Relaxed surfaces of La5Bi4Se (Immm)

Miller indices refer to the conventional cell with roughly a = 4.6 Å, b = 6.6 Å, c = 23.2 Å. A slab's termination, or an adsorbate's site, needn't be the most stable one. Unless it was free, the lattice is the bulk crystal's, which may come from another functional.

A (010) slab with H added as an adsorbate (Bi24HLa30Se6), relaxed in r2SCAN with the first 40 atoms held:
61
Lattice="9.2729 0 0 0 23.15 0 0 0 22.2103" pbc="T T F"
Bi 2.318 7.071 6.44
Bi 6.955 7.071 6.44
Bi 2.318 16.079 6.44
Bi 6.955 16.079 6.44
Bi 2.318 2.323 6.497
Bi 6.955 2.323 6.497
Bi 2.318 20.827 6.497
Bi 6.955 20.827 6.497
La 0 4.674 6.646
La 4.636 4.674 6.646
La 0 18.476 6.646
La 4.636 18.476 6.646
La 0 9.377 6.707
La 4.636 9.377 6.707
Se 2.318 11.575 6.671
Se 6.955 11.575 6.671
La 0 13.773 6.707
La 4.636 13.773 6.707
La 0 0 6.8
La 4.636 0 6.8
Se 0 0 9.855
Se 4.636 0 9.855
La 2.318 2.231 9.855
La 6.955 2.231 9.855
Bi 0 4.574 9.855
Bi 4.636 4.574 9.855
La 2.318 6.916 9.855
La 6.955 6.916 9.855
Bi 0 9.256 9.855
Bi 4.636 9.256 9.855
La 2.318 11.575 9.855
La 6.955 11.575 9.855
Bi 0 13.894 9.855
Bi 4.636 13.894 9.855
La 2.318 16.234 9.855
La 6.955 16.234 9.855
Bi 0 18.576 9.855
Bi 4.636 18.576 9.855
La 2.318 20.919 9.855
La 6.955 20.919 9.855
La 0 0.001 12.91
La 4.636 0.001 12.91
Se 2.109 11.576 12.884
Se 7.163 11.576 12.884
La 0 9.34 13.009
La 0 13.812 13.008
La 0 4.7 13.066
La 4.636 4.686 13.072
La 4.636 9.581 13.124
La 4.636 13.572 13.124
La 0 18.452 13.066
La 4.636 18.466 13.071
Bi 2.314 2.333 13.21
Bi 6.959 2.333 13.21
Bi 2.314 20.819 13.21
Bi 6.959 20.819 13.21
Bi 2.354 7.097 13.259
Bi 6.919 7.097 13.259
Bi 2.354 16.054 13.259
Bi 6.919 16.054 13.259
H 4.636 11.576 14.273

A (010) slab with NH2 added as an adsorbate (Bi24H2La30NSe6), relaxed in r2SCAN with the first 40 atoms held:
63
Lattice="9.2729 0 0 0 23.15 0 0 0 22.2103" pbc="T T F"
Bi 2.318 7.071 6.44
Bi 6.955 7.071 6.44
Bi 2.318 16.079 6.44
Bi 6.955 16.079 6.44
Bi 2.318 2.323 6.497
Bi 6.955 2.323 6.497
Bi 2.318 20.827 6.497
Bi 6.955 20.827 6.497
La 0 4.674 6.646
La 4.636 4.674 6.646
La 0 18.476 6.646
La 4.636 18.476 6.646
La 0 9.377 6.707
La 4.636 9.377 6.707
Se 2.318 11.575 6.671
Se 6.955 11.575 6.671
La 0 13.773 6.707
La 4.636 13.773 6.707
La 0 0 6.8
La 4.636 0 6.8
Se 0 0 9.855
Se 4.636 0 9.855
La 2.318 2.231 9.855
La 6.955 2.231 9.855
Bi 0 4.574 9.855
Bi 4.636 4.574 9.855
La 2.318 6.916 9.855
La 6.955 6.916 9.855
Bi 0 9.256 9.855
Bi 4.636 9.256 9.855
La 2.318 11.575 9.855
La 6.955 11.575 9.855
Bi 0 13.894 9.855
Bi 4.636 13.894 9.855
La 2.318 16.234 9.855
La 6.955 16.234 9.855
Bi 0 18.576 9.855
Bi 4.636 18.576 9.855
La 2.318 20.919 9.855
La 6.955 20.919 9.855
La 0 0 12.908
La 4.637 0 12.909
Se 2.548 11.575 12.875
Se 6.724 11.575 12.881
La 4.637 9.325 13.004
La 4.637 13.825 13.003
La 0 4.679 13.071
La 4.637 4.693 13.066
La 0 18.471 13.071
La 4.637 18.457 13.066
Bi 2.322 2.33 13.212
Bi 6.951 2.33 13.212
La 0 9.562 13.165
La 0 13.587 13.166
Bi 2.322 20.82 13.212
Bi 6.951 20.82 13.212
Bi 2.284 7.09 13.269
Bi 6.99 7.09 13.268
Bi 2.284 16.06 13.269
Bi 6.99 16.06 13.268
N 0.004 11.573 14.715
H 0.825 11.574 15.319
H 8.463 11.574 15.328
